Relaxed structures: Ta2Mn3Ge

One point defect at a time was put into Ta2Mn3Ge: Ge vacancy; Ta vacancy. The perfect cell has 36 atoms. Its lattice was held, and the atoms relaxed.

Ta2Mn3Ge (P63/mmc), spin-polarized, relaxed in r2SCAN:
{"group": "P6_3/mmc", "cell": {"a": 4.896, "c": 7.954}, "sites": [["Ge", "2a", 0, 0, 0], ["Mn", "6h", 0.1718, 0.3435, 0.75], ["Ta", "4f", "1/3", "2/3", 0.0646]]}

Ta2Mn3Ge (P63/mmc), spin-polarized, relaxed in PBEsol:
{"group": "P6_3/mmc", "cell": {"a": 4.835, "c": 7.867}, "sites": [["Ge", "2a", 0, 0, 0], ["Mn", "6h", 0.1738, 0.3477, 0.25], ["Ta", "4f", "1/3", "2/3", 0.5651]]}

Ta2Mn3Ge (P63/mmc), spin-polarized, relaxed in r2SCAN+rVV10:
{"group": "P6_3/mmc", "cell": {"a": 4.875, "c": 7.93}, "sites": [["Ge", "2a", 0, 0, 0], ["Mn", "6h", 0.172, 0.3439, 0.25], ["Ta", "4f", "1/3", "2/3", 0.5648]]}

A neutral Ge vacancy in Ta2Mn3Ge (P63/mmc), 36-atom cell, spin-polarized, relaxed in r2SCAN:
{"group": "P-31m", "cell": {"a": 8.48, "c": 7.954}, "sites": [["Ge", "1b", 0, 0, 0.5], ["Ge", "2c", "1/3", "2/3", 0], ["Ge", "2d", "1/3", "2/3", 0.5], ["Mn", "6k", 0, 0.1676, 0.2317], ["Mn", "12l", 0.1624, 0.494, 0.2511], ["Ta", "6k", 0, 0.3344, 0.5627], ["Ta", "6k", 0, 0.3373, 0.9367]]}

A neutral Ge vacancy in Ta2Mn3Ge (P63/mmc), 36-atom cell, spin-polarized, relaxed in PBEsol:
{"group": "P-31m", "cell": {"a": 8.375, "c": 7.867}, "sites": [["Ge", "1b", 0, 0, 0.5], ["Ge", "2c", "1/3", "2/3", 0], ["Ge", "2d", "1/3", "2/3", 0.5], ["Mn", "6k", 0, 0.1635, 0.7631], ["Mn", "12l", 0.1595, 0.4887, 0.7496], ["Ta", "6k", 0, 0.3324, 0.065], ["Ta", "6k", 0, 0.333, 0.4356]]}

A neutral Ge vacancy in Ta2Mn3Ge (P63/mmc), 36-atom cell, spin-polarized, relaxed in r2SCAN+rVV10:
{"group": "P-31m", "cell": {"a": 8.443, "c": 7.93}, "sites": [["Ge", "1b", 0, 0, 0.5], ["Ge", "2c", "1/3", "2/3", 0], ["Ge", "2d", "1/3", "2/3", 0.5], ["Mn", "6k", 0, 0.1673, 0.7673], ["Mn", "12l", 0.1623, 0.4937, 0.749], ["Ta", "6k", 0, 0.3344, 0.4368], ["Ta", "6k", 0, 0.3368, 0.0633]]}

A neutral Ta vacancy in Ta2Mn3Ge (P63/mmc), 36-atom cell, spin-polarized, relaxed in r2SCAN:
{"group": "P31m", "cell": {"a": 8.48, "c": 7.954}, "sites": [["Ge", "3c", 0, 0.6654, 0.5], ["Ge", "3c", 0, 0.6662, 0.0007], ["Mn", "3c", 0, 0.494, 0.7486], ["Mn", "3c", 0, 0.8371, 0.2513], ["Mn", "6d", 0.1627, 0.3351, 0.7505], ["Mn", "6d", 0.1716, 0.6639, 0.2497], ["Ta", "1a", 0, 0, 0.5713], ["Ta", "2b", "1/3", "2/3", 0.5639], ["Ta", "2b", "1/3", "2/3", 0.9384], ["Ta", "3c", 0, 0.329, 0.0603], ["Ta", "3c", 0, 0.3342, 0.435]]}

A neutral Ta vacancy in Ta2Mn3Ge (P63/mmc), 36-atom cell, spin-polarized, relaxed in PBEsol:
{"group": "P31m", "cell": {"a": 8.375, "c": 7.867}, "sites": [["Ge", "3c", 0, 0.6669, 0.5005], ["Ge", "3c", 0, 0.6749, 0.0014], ["Mn", "3c", 0, 0.4955, 0.2489], ["Mn", "3c", 0, 0.8452, 0.7465], ["Mn", "6d", 0.1543, 0.3328, 0.251], ["Mn", "6d", 0.1723, 0.6649, 0.7516], ["Ta", "1a", 0, 0, 0.4157], ["Ta", "2b", "1/3", "2/3", 0.063], ["Ta", "2b", "1/3", "2/3", 0.4354], ["Ta", "3c", 0, 0.3278, 0.9378], ["Ta", "3c", 0, 0.3333, 0.5672]]}

A neutral Ta vacancy in Ta2Mn3Ge (P63/mmc), 36-atom cell, spin-polarized, relaxed in r2SCAN+rVV10:
{"group": "P31m", "cell": {"a": 8.443, "c": 7.93}, "sites": [["Ge", "3c", 0, 0.6658, 0.4999], ["Ge", "3c", 0, 0.6664, 0.9994], ["Mn", "3c", 0, 0.494, 0.2514], ["Mn", "3c", 0, 0.8376, 0.7487], ["Mn", "6d", 0.1619, 0.3341, 0.2493], ["Mn", "6d", 0.1715, 0.6638, 0.7504], ["Ta", "1a", 0, 0, 0.4279], ["Ta", "2b", "1/3", "2/3", 0.0619], ["Ta", "2b", "1/3", "2/3", 0.4356], ["Ta", "3c", 0, 0.3267, 0.94], ["Ta", "3c", 0, 0.3338, 0.5654]]}
